Relaxed structures: Fm-3m NaBr(110) on R-3m Sr2NI(10-14)

3 cells of NaBr(110) on 2 of Sr2NI(10-14), with [1-10] along [1-210]; the film is strained by +1.8% and −3.9% in the plane and +1.7% along its normal. The learned potential PET-MAD placed the film on the substrate, for up to three pairs of terminations. DFT then relaxed up to 6 Å on each side of the interface, with the rest of the substrate held and the rest of the film rigid, and the same atoms of each slab alone.

The interface (27 Br, 14 I, 14 N, 27 Na and 28 Sr atoms), relaxed in r2SCAN+rVV10:
110
Lattice="4.0027 0 0 0 17.9816 0 0 0 51.2" pbc="T T F"
I 4 2.681 6.528
I 4 11.671 6.528
Sr 2.003 5.628 6.701
Sr 2.003 14.619 6.701
N 4 7.154 7.166
Sr 1.998 8.935 7.229
N 4 16.145 7.166
Sr 1.998 17.926 7.229
Sr 3.999 7.328 9.633
Sr 3.999 16.318 9.633
I 2.001 4.502 9.82
I 2.001 13.493 9.82
N 1.999 0.099 9.866
N 1.999 9.09 9.866
Sr 0.001 1.787 10.117
Sr 0.001 10.778 10.117
Sr 2.001 0.141 12.502
Sr 2.001 9.132 12.502
N 0 1.863 12.817
I 0 6.358 12.817
N 0 10.854 12.817
I 0 15.349 12.817
Sr 2.001 3.584 13.132
Sr 2.001 12.575 13.132
Sr 0 1.923 15.475
Sr 0 10.914 15.475
N 2.001 3.645 15.79
I 2.001 8.14 15.79
N 2.001 12.636 15.79
I 2.001 17.131 15.79
Sr 0 5.366 16.106
Sr 0 14.357 16.106
Sr 2.001 3.705 18.448
Sr 2.001 12.696 18.448
I 0 0.931 18.764
N 0 5.427 18.764
I 0 9.922 18.764
N 0 14.417 18.764
Sr 2.001 7.148 19.079
Sr 2.001 16.139 19.079
Sr 0 5.508 21.416
Sr 0 14.467 21.45
N 2.001 7.136 21.626
I 2.002 2.759 21.811
I 2.001 11.796 21.824
N 2.002 16.171 21.787
Sr 0 8.946 21.869
Sr 0 17.883 22.059
N 4.001 9.019 24.24
Sr 2.002 7.333 24.255
Sr 2.002 16.278 24.509
N 0 0.07 24.623
Sr 2.001 1.715 24.9
Sr 1.999 10.381 24.968
I 4.002 4.711 25.143
I 0 13.309 25.206
Na 4.002 17.965 27.284
Br 1.999 8.493 27.512
Na 1.999 5.479 27.724
Na 2.004 13.023 27.709
Br 2.002 15.807 27.717
Br 2.001 2.413 27.836
Br 0.002 12.131 29.534
Na 4.001 8.832 29.556
Br 4.001 5.765 29.763
Na 0.002 15.236 29.904
Na 0 2.825 29.951
Br 0 0.025 30.129
Br 2.001 8.984 31.788
Na 2.001 5.964 31.929
Na 2.003 11.953 31.864
Br 2.003 14.888 31.946
Br 2.002 3.025 32.017
Na 2.002 0.008 32.05
Na 0.001 2.975 34.068
Br 0.001 5.972 34.068
Na 0.001 8.969 34.068
Br 0.001 11.966 34.068
Na 0.001 14.963 34.068
Br 0.001 17.96 34.068
Br 2.002 2.975 36.185
Na 2.002 5.972 36.185
Br 2.002 8.969 36.185
Na 2.002 11.966 36.185
Br 2.002 14.963 36.185
Na 2.002 17.96 36.185
Na 0.001 2.975 38.302
Br 0.001 5.972 38.302
Na 0.001 8.969 38.302
Br 0.001 11.966 38.302
Na 0.001 14.963 38.302
Br 0.001 17.96 38.302
Br 2.003 2.973 40.437
Na 1.999 5.971 40.387
Br 2.003 8.967 40.437
Na 1.999 11.964 40.387
Br 2.003 14.96 40.437
Na 1.999 17.958 40.387
Br 4.001 5.97 42.503
Br 4.001 11.963 42.503
Br 4.001 17.957 42.503
Na 0.008 2.976 42.621
Na 0.008 8.97 42.621
Na 0.008 14.964 42.621
Na 1.996 5.973 44.486
Na 1.996 11.966 44.486
Na 1.996 17.96 44.486
Br 2.009 2.972 44.698
Br 2.009 8.966 44.698
Br 2.009 14.96 44.698

The strained slab of Fm-3m NaBr(110) alone (27 Br and 27 Na atoms), relaxed in r2SCAN+rVV10:
54
Lattice="4.0027 0 0 0 17.9816 0 0 0 30.24" pbc="T T F"
Br 2.008 2.976 6.609
Br 2.013 8.969 6.609
Br 2.008 14.963 6.608
Na 2.001 5.973 6.813
Na 2 11.966 6.814
Na 2 17.957 6.812
Na 0.007 2.979 8.68
Na 0.009 8.972 8.679
Na 0.006 14.967 8.677
Br 0.002 5.972 8.802
Br 0.001 11.967 8.799
Br 0.002 17.961 8.799
Br 2.006 2.976 10.871
Na 2.003 5.978 10.919
Br 2.006 8.972 10.871
Na 2.005 11.972 10.916
Br 2.006 14.965 10.869
Na 2.003 17.965 10.915
Na 0.004 2.979 13.002
Br 0.004 5.976 13.002
Na 0.004 8.973 13.002
Br 0.004 11.97 13.002
Na 0.004 14.966 13.002
Br 0.004 17.963 13.002
Br 2.005 2.979 15.119
Na 2.005 5.976 15.119
Br 2.005 8.973 15.119
Na 2.005 11.97 15.119
Br 2.005 14.966 15.119
Na 2.005 17.963 15.119
Na 0.004 2.979 17.236
Br 0.004 5.976 17.236
Na 0.004 8.973 17.236
Br 0.004 11.97 17.236
Na 0.004 14.966 17.236
Br 0.004 17.963 17.236
Na 2.002 5.974 19.321
Na 2.002 11.968 19.321
Na 2.002 17.962 19.321
Br 2.007 2.977 19.372
Br 2.007 8.97 19.372
Br 2.007 14.964 19.372
Br 0.001 5.973 21.438
Br 0.001 11.967 21.438
Br 0.001 17.961 21.438
Na 0.011 2.98 21.556
Na 0.011 8.974 21.556
Na 0.011 14.967 21.556
Na 2 5.976 23.421
Na 2 11.97 23.421
Na 2 17.964 23.421
Br 2.012 2.976 23.632
Br 2.012 8.97 23.632
Br 2.012 14.963 23.632
